Relaxed structures from a DFT study of Ta(NMe2)5 adsorbed on W(110), with half a layer of O in threefold hollows (2×1)

They can include metastable forms and reference structures, such as a clean host or a free molecule. Learned potentials proposed many of the starting structures, and made any amorphous part.

A slab (C10H30N5O8TaW64), relaxed in r2SCAN+rVV10 with the first 32 atoms held:
118
Lattice="10.9511 0 0 -3.6504 10.3248 0 0 0 32" pbc="T T F"
W 0.913 1.291 5
W 3.65 1.291 5
W 6.388 1.291 5
W 9.126 1.291 5
W 0 3.872 5
W 2.738 3.872 5
W 5.476 3.872 5
W 8.213 3.872 5
W -0.913 6.453 5
W 1.825 6.453 5
W 4.563 6.453 5
W 7.301 6.453 5
W -1.825 9.034 5
W 0.913 9.034 5
W 3.65 9.034 5
W 6.388 9.034 5
W 0 0 7.235
W 2.738 0 7.235
W 5.476 0 7.235
W 8.213 0 7.235
W -0.913 2.581 7.235
W 1.825 2.581 7.235
W 4.563 2.581 7.235
W 7.301 2.581 7.235
W -1.825 5.162 7.235
W 0.913 5.162 7.235
W 3.65 5.162 7.235
W 6.388 5.162 7.235
W -2.738 7.744 7.235
W 0 7.744 7.235
W 2.738 7.744 7.235
W 5.476 7.744 7.235
W 0.903 1.302 9.496
W 3.634 1.307 9.455
W 6.379 1.301 9.499
W 9.107 1.303 9.459
W -0.01 3.882 9.502
W 2.718 3.885 9.464
W 5.466 3.881 9.501
W 8.195 3.883 9.461
W -0.924 6.465 9.502
W 1.807 6.463 9.461
W 4.553 6.462 9.499
W 7.284 6.465 9.464
W -1.834 9.044 9.498
W 0.896 9.045 9.457
W 3.642 9.044 9.498
W 6.373 9.044 9.461
W 5.38 0.084 11.659
W 10.849 0.085 11.651
W 1.839 2.557 11.719
W 7.317 2.554 11.719
W 4.463 2.666 11.662
W 9.938 2.667 11.663
W 0.927 5.137 11.722
W 6.4 5.133 11.713
W 3.548 5.247 11.666
W 9.026 5.242 11.665
W 0.015 7.717 11.709
W 5.476 7.716 11.706
W 2.633 7.827 11.664
W 8.103 7.812 11.692
W -0.896 10.298 11.698
W 4.576 10.299 11.716
O 1.34 0.888 12.853
O 6.81 0.903 12.866
O 0.42 3.482 12.87
O 5.897 3.483 12.863
O -0.488 6.068 12.87
O 4.998 6.07 12.864
O 4.077 8.646 12.864
O -1.37 8.68 12.855
H 7.824 7.288 13.963
H 2.949 2.406 14.297
H 9.59 0.513 14.501
H 6.898 8.692 14.581
H 3.812 0.923 14.745
H 1.23 8.978 14.701
H -0.034 1.644 14.812
H -0.145 7.865 14.819
C 7.406 7.781 14.893
C 3.314 1.803 15.157
H 6.659 7.052 15.243
C 10.137 1.062 15.295
H -1.522 6.21 15.443
C 0.592 8.409 15.402
H 9.4 1.742 15.748
H 4.062 2.434 15.661
H 1.236 3.284 15.724
N -2.522 8.038 15.848
H 1.255 7.688 15.904
N 2.236 1.44 16.037
H 5.334 9.219 16.174
N 10.692 0.153 16.267
C -1.931 6.783 16.288
N -0.048 9.288 16.353
H 5.309 0.219 16.456
C 1.601 2.647 16.544
Ta -1.982 9.885 16.592
H 8.261 6.153 16.773
C 5.965 9.736 16.911
H -1.123 6.96 16.997
H 2.321 3.243 17.122
C 0.97 9.998 17.116
H 0.755 2.406 17.187
H 8.96 0.095 17.469
H 6.36 8.992 17.604
H 1.575 9.289 17.7
H 4.17 0.39 17.805
N -2.064 9.804 18.568
H 0.095 0.946 18.782
H -0.594 8.315 18.773
C 0.736 0.316 19.396
C -1.263 8.912 19.389
H 1.338 0.963 20.049
H -1.905 8.233 19.967
H 7.395 10.026 20.043
H -0.656 9.481 20.107

A slab (C10H30N5O8TaW64), relaxed in r2SCAN+rVV10 with the first 32 atoms held:
118
Lattice="10.9511 0 0 -3.6504 10.3248 0 0 0 32" pbc="T T F"
W 0.913 1.291 5
W 3.65 1.291 5
W 6.388 1.291 5
W 9.126 1.291 5
W 0 3.872 5
W 2.738 3.872 5
W 5.476 3.872 5
W 8.213 3.872 5
W -0.913 6.453 5
W 1.825 6.453 5
W 4.563 6.453 5
W 7.301 6.453 5
W -1.825 9.034 5
W 0.913 9.034 5
W 3.65 9.034 5
W 6.388 9.034 5
W 0 0 7.235
W 2.738 0 7.235
W 5.476 0 7.235
W 8.213 0 7.235
W -0.913 2.581 7.235
W 1.825 2.581 7.235
W 4.563 2.581 7.235
W 7.301 2.581 7.235
W -1.825 5.162 7.235
W 0.913 5.162 7.235
W 3.65 5.162 7.235
W 6.388 5.162 7.235
W -2.738 7.744 7.235
W 0 7.744 7.235
W 2.738 7.744 7.235
W 5.476 7.744 7.235
W 0.903 1.3 9.5
W 3.634 1.302 9.464
W 6.376 1.302 9.503
W 9.108 1.301 9.461
W -0.008 3.881 9.499
W 2.723 3.882 9.462
W 5.467 3.881 9.499
W 8.197 3.882 9.457
W -0.922 6.463 9.498
W 1.806 6.465 9.459
W 4.554 6.464 9.495
W 7.285 6.469 9.454
W -1.835 9.043 9.501
W 0.894 9.045 9.461
W 3.64 9.044 9.502
W 6.37 9.048 9.463
W 5.374 0.079 11.665
W 10.848 0.084 11.667
W 1.826 2.554 11.705
W 7.317 2.555 11.711
W 4.453 2.65 11.694
W 9.934 2.665 11.665
W 0.928 5.136 11.717
W 6.405 5.134 11.696
W 3.55 5.25 11.651
W 9.031 5.246 11.654
W 0.014 7.715 11.719
W 5.487 7.719 11.714
W 2.636 7.827 11.666
W 8.111 7.827 11.666
W -0.901 10.296 11.714
W 4.577 10.299 11.72
O 1.347 0.908 12.864
O 6.81 0.902 12.867
O 0.428 3.484 12.865
O 5.93 3.514 12.859
O -0.492 6.063 12.866
O 5 6.054 12.853
O -1.402 8.646 12.864
O 4.074 8.646 12.868
H 4.015 2.29 13.957
H 6.982 7.305 14.248
H 3.264 3.791 14.584
H 2.49 6.091 14.65
H 8.452 3.304 14.651
H 7.665 5.72 14.67
H 6.952 2.385 14.849
C 3.639 2.814 14.89
H 3.978 7.004 14.918
C 7.315 6.663 15.095
H 2.795 2.18 15.203
C 7.771 2.843 15.393
C 3.148 6.525 15.427
H 5.388 0.96 15.491
H 8.172 7.188 15.544
H 5.506 8.421 15.788
H 8.355 2.054 15.892
N 4.659 2.916 15.872
H 2.548 7.289 15.943
N 6.252 6.453 16.038
C 5.054 1.593 16.327
N 7.288 3.822 16.336
H 1.771 4.456 16.255
N 3.612 5.51 16.344
H 9.144 4.848 16.353
Ta 5.452 4.669 16.614
C 5.823 7.729 16.583
H 4.204 1.083 16.801
H 5.868 1.654 17.047
C 8.416 4.407 17.048
C 2.467 4.883 16.992
H 6.65 8.213 17.122
H 4.988 7.604 17.271
H 8.947 3.636 17.625
H 1.903 5.624 17.575
H 2.783 4.083 17.664
H 8.088 5.186 17.737
N 5.412 4.595 18.593
H 6.726 2.962 18.765
H 4.09 6.21 18.846
C 6.142 3.629 19.396
C 4.678 5.516 19.443
H 5.451 3.024 19.999
H 6.828 4.135 20.09
H 3.996 4.971 20.11
H 5.364 6.096 20.076

A slab (C10H30N5O8TaW64), relaxed in r2SCAN+rVV10 with the first 32 atoms held:
118
Lattice="10.9511 0 0 -3.6504 10.3248 0 0 0 32" pbc="T T F"
W 0.913 1.291 5
W 3.65 1.291 5
W 6.388 1.291 5
W 9.126 1.291 5
W 0 3.872 5
W 2.738 3.872 5
W 5.476 3.872 5
W 8.213 3.872 5
W -0.913 6.453 5
W 1.825 6.453 5
W 4.563 6.453 5
W 7.301 6.453 5
W -1.825 9.034 5
W 0.913 9.034 5
W 3.65 9.034 5
W 6.388 9.034 5
W 0 0 7.235
W 2.738 0 7.235
W 5.476 0 7.235
W 8.213 0 7.235
W -0.913 2.581 7.235
W 1.825 2.581 7.235
W 4.563 2.581 7.235
W 7.301 2.581 7.235
W -1.825 5.162 7.235
W 0.913 5.162 7.235
W 3.65 5.162 7.235
W 6.388 5.162 7.235
W -2.738 7.744 7.235
W 0 7.744 7.235
W 2.738 7.744 7.235
W 5.476 7.744 7.235
W 0.904 1.301 9.498
W 3.635 1.302 9.462
W 6.379 1.3 9.498
W 9.109 1.303 9.457
W -0.01 3.881 9.501
W 2.719 3.883 9.459
W 5.467 3.883 9.498
W 8.197 3.887 9.458
W -0.923 6.463 9.5
W 1.807 6.463 9.46
W 4.553 6.463 9.5
W 7.283 6.465 9.463
W -1.834 9.043 9.499
W 0.896 9.046 9.463
W 3.637 9.045 9.502
W 6.37 9.044 9.459
W 5.365 0.077 11.688
W 10.847 0.089 11.656
W 1.842 2.556 11.719
W 7.317 2.558 11.704
W 4.466 2.67 11.656
W 9.942 2.666 11.665
W 0.928 5.136 11.716
W 6.404 5.138 11.717
W 3.551 5.244 11.663
W 9.028 5.247 11.667
W 0.012 7.716 11.711
W 5.489 7.721 11.719
W 2.635 7.82 11.666
W 8.112 7.826 11.665
W -0.913 10.298 11.708
W 4.579 10.299 11.703
O 1.338 0.902 12.864
O 6.849 0.913 12.851
O 0.425 3.487 12.864
O 5.907 3.481 12.863
O -0.484 6.068 12.864
O 4.988 6.061 12.866
O -1.393 8.65 12.866
O 4.07 8.657 12.867
H 4.73 0.236 13.911
H 6.413 8.171 14.279
H 2.088 6.76 14.566
H 1.375 8.932 14.593
H 9.135 2.028 14.701
H 6.141 9.872 14.701
H 7.37 1.984 14.844
H 3.831 6.845 14.863
C 1.128 9.954 14.873
C 6.358 8.889 15.126
H 0.086 9.993 15.226
H 5.198 2.186 15.319
C 8.29 2.036 15.416
C 2.868 6.74 15.354
H 7.369 8.906 15.563
N 5.705 0.181 15.795
H 2.803 5.742 15.814
H 5.828 6.438 15.847
H 8.339 3.005 15.936
N 5.362 8.493 16.082
C 5.281 1.516 16.188
H 0.549 7.559 16.225
N 8.386 0.935 16.345
N 2.658 7.79 16.322
H 10.501 1.077 16.437
C 5.706 7.195 16.637
Ta 3.688 9.528 16.602
H 4.292 1.477 16.665
H 5.987 1.961 16.889
C 1.362 7.615 16.962
C 9.627 1.057 17.103
H 6.659 7.252 17.181
H 4.936 6.844 17.323
H 1.34 6.676 17.533
H 1.147 8.438 17.645
H 9.635 1.994 17.677
H 9.749 0.226 17.799
N 3.544 9.585 18.576
H 7.304 1.355 18.721
H 3.409 7.506 18.853
C 7.188 0.483 19.361
C 3.454 8.421 19.439
H 6.247 0.583 19.919
H 8.007 0.482 20.094
H 4.321 8.363 20.111
H 2.554 8.47 20.068

A slab (C10H30N5O8TaW64), relaxed in r2SCAN+rVV10 with the first 32 atoms held:
118
Lattice="10.9511 0 0 -3.6504 10.3248 0 0 0 32" pbc="T T F"
W 0.913 1.291 5
W 3.65 1.291 5
W 6.388 1.291 5
W 9.126 1.291 5
W 0 3.872 5
W 2.738 3.872 5
W 5.476 3.872 5
W 8.213 3.872 5
W -0.913 6.453 5
W 1.825 6.453 5
W 4.563 6.453 5
W 7.301 6.453 5
W -1.825 9.034 5
W 0.913 9.034 5
W 3.65 9.034 5
W 6.388 9.034 5
W 0 0 7.235
W 2.738 0 7.235
W 5.476 0 7.235
W 8.213 0 7.235
W -0.913 2.581 7.235
W 1.825 2.581 7.235
W 4.563 2.581 7.235
W 7.301 2.581 7.235
W -1.825 5.162 7.235
W 0.913 5.162 7.235
W 3.65 5.162 7.235
W 6.388 5.162 7.235
W -2.738 7.744 7.235
W 0 7.744 7.235
W 2.738 7.744 7.235
W 5.476 7.744 7.235
W 0.904 1.302 9.495
W 3.636 1.309 9.454
W 6.379 1.3 9.5
W 9.108 1.302 9.458
W -0.01 3.882 9.501
W 2.719 3.886 9.463
W 5.466 3.882 9.501
W 8.194 3.881 9.459
W -0.925 6.466 9.503
W 1.807 6.463 9.459
W 4.554 6.462 9.501
W 7.285 6.466 9.466
W -1.833 9.045 9.498
W 0.896 9.046 9.458
W 3.643 9.043 9.498
W 6.374 9.042 9.464
W 10.85 0.08 11.649
W 5.38 0.086 11.659
W 1.837 2.558 11.714
W 7.317 2.553 11.718
W 4.463 2.665 11.668
W 9.936 2.664 11.663
W 0.925 5.137 11.719
W 6.399 5.131 11.713
W 3.548 5.247 11.666
W 9.025 5.236 11.662
W 0.014 7.718 11.707
W 5.477 7.716 11.716
W 2.633 7.828 11.662
W 8.098 7.81 11.705
W -0.894 10.302 11.696
W 4.575 10.297 11.715
O 1.339 0.888 12.847
O 6.812 0.903 12.867
O 0.425 3.485 12.867
O 5.903 3.484 12.864
O -0.496 6.061 12.868
O 4.997 6.065 12.867
O 4.069 8.648 12.866
O -1.355 8.692 12.852
H 7.447 7.589 13.807
H 3.344 2.232 14.33
H 10.114 0.093 14.556
H 10.219 1.86 14.637
H 0.59 7.686 14.552
H -1.959 7.233 14.656
H 0.643 9.454 14.672
C 7.931 7.363 14.834
H 1.68 2.252 14.932
H 7.456 6.407 15.102
C 10.078 0.946 15.236
C 2.717 2.194 15.248
H 5.585 8.412 15.211
C 0.642 8.533 15.255
H 5.062 1.114 15.612
H 9.065 1 15.664
H 2.978 3.096 15.822
H 1.608 8.446 15.774
N 7.641 8.401 15.751
N 2.979 0.995 16.008
H -0.572 6.387 16.145
C 6.227 8.344 16.103
N -0.466 8.508 16.182
N 0.142 0.833 16.256
C 4.364 1.031 16.459
H 0.221 2.939 16.513
Ta -1.983 9.83 16.494
H 5.998 7.386 16.588
H 5.955 9.152 16.777
C -0.503 7.218 16.86
H 4.622 0.14 17.026
H 4.529 1.911 17.097
C 0.116 2.018 17.103
H 0.417 7.065 17.443
H -1.356 7.156 17.538
H 10.111 2.085 17.642
H 0.924 1.992 17.837
N -2.031 9.688 18.465
H 6.842 9.96 18.632
H 0.034 9.386 18.708
C -0.863 9.516 19.31
C -3.24 9.78 19.262
H 7.544 8.853 19.826
H 2.93 0.062 19.964
H 0.481 0.276 19.99
H -0.976 8.633 19.954

A slab (C10H30N5O8TaW64), relaxed in r2SCAN+rVV10 with the first 32 atoms held:
118
Lattice="10.9511 0 0 -3.6504 10.3248 0 0 0 32" pbc="T T F"
W 0.913 1.291 5
W 3.65 1.291 5
W 6.388 1.291 5
W 9.126 1.291 5
W 0 3.872 5
W 2.738 3.872 5
W 5.476 3.872 5
W 8.213 3.872 5
W -0.913 6.453 5
W 1.825 6.453 5
W 4.563 6.453 5
W 7.301 6.453 5
W -1.825 9.034 5
W 0.913 9.034 5
W 3.65 9.034 5
W 6.388 9.034 5
W 0 0 7.235
W 2.738 0 7.235
W 5.476 0 7.235
W 8.213 0 7.235
W -0.913 2.581 7.235
W 1.825 2.581 7.235
W 4.563 2.581 7.235
W 7.301 2.581 7.235
W -1.825 5.162 7.235
W 0.913 5.162 7.235
W 3.65 5.162 7.235
W 6.388 5.162 7.235
W -2.738 7.744 7.235
W 0 7.744 7.235
W 2.738 7.744 7.235
W 5.476 7.744 7.235
W 9.106 1.301 9.443
W 8.192 3.885 9.449
W 7.283 6.47 9.448
W 0.901 1.299 9.49
W 3.631 1.303 9.463
W 6.373 1.299 9.491
W -0.008 3.88 9.491
W 2.733 3.89 9.49
W 5.448 3.897 9.507
W 1.836 6.447 9.488
W -0.92 6.462 9.487
W 4.56 6.458 9.535
W -1.833 9.046 9.495
W 0.895 9.046 9.454
W 3.639 9.042 9.493
W 6.371 9.051 9.45
W 10.85 0.09 11.646
W 9.919 2.65 11.644
W 8.999 5.253 11.642
W 2.641 7.831 11.642
W 8.126 7.826 11.647
W 5.376 0.079 11.663
W 1.818 2.549 11.706
W 7.301 2.557 11.684
W 4.439 2.675 11.66
W 0.899 5.12 11.694
W 6.391 5.153 11.695
W 0.01 7.717 11.695
W 5.495 7.715 11.7
W -0.892 10.296 11.716
W 4.578 10.308 11.692
W 3.51 5.204 11.997
O 0.37 3.456 12.838
O 5.943 3.502 12.838
O -0.469 6.055 12.849
O 4.118 8.68 12.835
O 1.334 0.893 12.858
O 6.81 0.906 12.853
O -1.401 8.641 12.858
O 5.179 6.112 13.058
H 3.926 2.811 14.116
N 3.017 5.382 14.239
H 1.436 6.824 14.199
H 8.655 5.023 14.334
H 3.079 7.526 14.255
H 6.028 9.274 14.272
H 7.064 7.842 14.448
H 7.371 3.807 14.532
H 2.201 3.423 14.576
H 1.033 4.727 14.647
C 2.451 6.708 14.598
H 5.188 1.751 14.757
C 2.063 4.451 14.886
C 4.449 2.517 15.03
C 7.943 4.572 15.047
C 6.365 8.495 14.973
H 3.89 9.355 15.294
Ta 5.082 5.694 15.413
N 5.239 7.753 15.505
N 7.077 5.588 15.61
H 3.706 2.039 15.688
N 5.093 3.644 15.664
H 2.362 6.789 15.69
H 8.553 4.098 15.829
H 6.918 9.021 15.766
H 2.168 4.512 15.971
H -2.239 6.879 15.979
C 4.324 8.726 16.084
H 6.659 2.409 16.367
C 7.871 6.412 16.51
H 3.514 8.247 16.628
C 5.892 3.092 16.756
H 4.848 9.401 16.777
H 7.277 7.193 16.972
H 6.379 3.877 17.332
N 4.441 5.813 17.319
H 8.295 5.785 17.307
H 5.263 2.503 17.438
H 3.436 3.956 17.368
H 5.468 7.567 17.899
C 3.622 4.818 18
H 2.657 5.249 18.301
C 4.836 6.794 18.32
H 3.961 7.273 18.783
H 4.118 4.474 18.918
H 5.391 6.295 19.126

A slab (C10H30N5O8TaW64), relaxed in rev-vdW-DF2 with the first 32 atoms held:
118
Lattice="10.9873 0 0 -3.6624 10.3589 0 0 0 32.1056" pbc="T T F"
W 0.916 1.295 5.017
W 3.662 1.295 5.017
W 6.409 1.295 5.017
W 9.156 1.295 5.017
W 0 3.885 5.017
W 2.747 3.885 5.017
W 5.494 3.885 5.017
W 8.24 3.885 5.017
W -0.916 6.474 5.017
W 1.831 6.474 5.017
W 4.578 6.474 5.017
W 7.325 6.474 5.017
W -1.831 9.064 5.017
W 0.916 9.064 5.017
W 3.662 9.064 5.017
W 6.409 9.064 5.017
W 0 0 7.259
W 2.747 0 7.259
W 5.494 0 7.259
W 8.24 0 7.259
W -0.916 2.59 7.259
W 1.831 2.59 7.259
W 4.578 2.59 7.259
W 7.325 2.59 7.259
W -1.831 5.179 7.259
W 0.916 5.179 7.259
W 3.662 5.179 7.259
W 6.409 5.179 7.259
W -2.747 7.77 7.259
W 0 7.77 7.259
W 2.747 7.77 7.259
W 5.494 7.77 7.259
W 0.905 1.307 9.523
W 3.647 1.314 9.483
W 6.4 1.304 9.528
W 9.137 1.308 9.487
W -0.012 3.895 9.529
W 2.728 3.901 9.49
W 5.483 3.894 9.528
W 8.22 3.895 9.487
W -0.93 6.489 9.531
W 1.812 6.486 9.49
W 4.568 6.483 9.53
W 7.308 6.488 9.493
W -1.839 9.075 9.528
W 0.898 9.077 9.488
W 3.654 9.073 9.529
W 6.394 9.074 9.493
W 5.394 0.093 11.696
W 10.883 0.09 11.687
W 1.837 2.572 11.739
W 7.335 2.566 11.749
W 4.472 2.681 11.702
W 9.966 2.68 11.702
W 0.921 5.158 11.75
W 6.414 5.153 11.742
W 3.554 5.269 11.706
W 9.049 5.259 11.696
W 0.005 7.749 11.741
W 5.489 7.746 11.747
W 8.121 7.843 11.742
W 2.635 7.86 11.702
W -0.902 10.339 11.73
W 4.585 10.336 11.747
O 1.35 0.907 12.889
O 6.837 0.91 12.911
O 0.429 3.498 12.912
O 5.922 3.5 12.907
O -0.496 6.084 12.912
O 5.012 6.089 12.911
O -1.357 8.722 12.91
O 4.088 8.68 12.912
H 7.436 7.624 13.858
H -2.02 7.062 14.643
H 3.916 1.427 14.677
H 10.404 1.499 14.743
H 6.623 10.077 14.721
H 0.684 7.374 14.751
C 7.904 7.213 14.851
H 2.177 1.665 14.991
H 7.38 6.243 14.967
H 0.791 9.12 15.107
C 10.269 0.6 15.378
C 3.155 1.584 15.477
C 0.705 8.126 15.564
H 5.576 8.226 15.555
H 9.258 0.675 15.83
N 7.679 8.103 15.924
H 3.407 2.551 15.959
H -0.695 5.939 16.027
H 1.623 7.926 16.155
N 0.321 0.516 16.386
N 3.166 0.5 16.439
H 0.557 2.636 16.436
N -0.486 8.035 16.393
C 6.293 8.031 16.378
H 5.297 0.451 16.488
H 6.071 7.019 16.767
Ta -1.923 9.443 16.76
C -0.654 6.662 16.865
C 0.391 1.779 17.118
C 4.426 0.496 17.172
H 6.1 8.762 17.174
H 0.205 6.366 17.501
H -1.574 6.557 17.457
H -0.561 1.969 17.654
H 4.528 1.427 17.765
H 1.205 1.764 17.856
H 0.827 10 17.858
N -2.095 9.229 18.732
H 6.966 10.092 18.858
H -0.201 8.338 19.027
C -3.253 9.658 19.507
C -1.067 8.679 19.605
H 7.29 8.802 20.05
H -1.46 7.82 20.182
H 0.697 0.057 20.261
H -0.723 9.438 20.335

A slab (C10H30N5O8TaW64), relaxed in vdW-DF2 with the first 32 atoms held:
118
Lattice="11.2424 0 0 -3.7475 10.5994 0 0 0 32.8512" pbc="T T F"
W 0.937 1.325 5.133
W 3.747 1.325 5.133
W 6.558 1.325 5.133
W 9.369 1.325 5.133
W 0 3.975 5.133
W 2.811 3.975 5.133
W 5.622 3.975 5.133
W 8.431 3.975 5.133
W -0.937 6.625 5.133
W 1.873 6.625 5.133
W 4.684 6.625 5.133
W 7.495 6.625 5.133
W -1.874 9.274 5.133
W 0.937 9.274 5.133
W 3.747 9.274 5.133
W 6.558 9.274 5.133
W 0 0 7.427
W 2.811 0 7.427
W 5.622 0 7.427
W 8.431 0 7.427
W -0.937 2.65 7.427
W 1.873 2.65 7.427
W 4.684 2.65 7.427
W 7.495 2.65 7.427
W -1.874 5.299 7.427
W 0.937 5.299 7.427
W 3.747 5.299 7.427
W 6.558 5.299 7.427
W -2.811 7.95 7.427
W 0 7.95 7.427
W 2.811 7.95 7.427
W 5.622 7.95 7.427
W 0.929 1.336 9.749
W 3.731 1.341 9.707
W 9.349 1.339 9.711
W 2.792 3.99 9.712
W 8.412 3.987 9.711
W 1.856 6.637 9.711
W 7.477 6.638 9.713
W 0.919 9.287 9.709
W 6.539 9.287 9.711
W 6.55 1.335 9.755
W -0.009 3.985 9.754
W 5.613 3.985 9.755
W -0.945 6.635 9.754
W 4.677 6.635 9.754
W -1.882 9.284 9.751
W 3.74 9.285 9.754
W 5.508 0.093 11.972
W 11.126 0.09 11.966
W 1.898 2.621 12.018
W 7.523 2.618 12.029
W 4.567 2.742 11.977
W 10.188 2.743 11.975
W 0.965 5.27 12.029
W 6.586 5.268 12.027
W 3.631 5.392 11.977
W 9.254 5.387 11.976
W 0.03 7.919 12.019
W 5.644 7.919 12.026
W 2.693 8.042 11.976
W 8.309 8.039 11.982
W -0.906 10.571 12.011
W 4.712 10.569 12.029
O 1.382 0.912 13.176
O 6.997 0.921 13.191
O 0.445 3.571 13.189
O 6.065 3.574 13.186
O -0.501 6.222 13.19
O 5.128 6.222 13.187
O -1.413 8.891 13.173
O 4.188 8.872 13.19
H 7.664 7.819 14.705
H 3.631 2.239 14.817
H 0.648 9.606 15.244
H 10.615 0.306 15.268
H -0.495 2.072 15.31
H 0.509 7.838 15.255
H 1.966 2.295 15.422
H -1.962 7.608 15.398
C 3.006 2.255 15.73
C 8.23 7.694 15.654
C 10.59 1.175 15.926
C 0.67 8.726 15.886
H 5.357 1.072 16.047
H 7.876 6.745 16.087
H 5.896 8.867 16.055
H 3.264 3.187 16.258
H 1.678 8.634 16.319
H 9.582 1.253 16.363
N 3.275 1.078 16.567
N 7.981 8.817 16.557
C 4.708 1.089 16.936
N -0.359 8.82 16.933
C 6.552 8.805 16.937
N 0.379 1.066 16.969
H -0.564 6.691 17.082
H 0.552 3.194 17.153
Ta -1.859 10.245 17.213
H 4.944 2.009 17.49
H 6.31 7.866 17.454
H 4.962 0.236 17.561
H 6.312 9.635 17.597
C -0.372 7.567 17.719
C 0.387 2.304 17.778
H 0.603 7.41 18.203
H -0.581 2.436 18.283
H 1.17 2.27 18.535
H -1.14 7.6 18.491
N -1.844 10.23 19.234
H 0.266 10.131 19.433
H 7.293 10.323 19.471
C -0.622 10.202 20.058
C -3.05 10.258 20.079
H 3.205 0.511 20.671
H -0.632 9.339 20.739
H -3.114 9.351 20.697
H 0.716 0.523 20.757
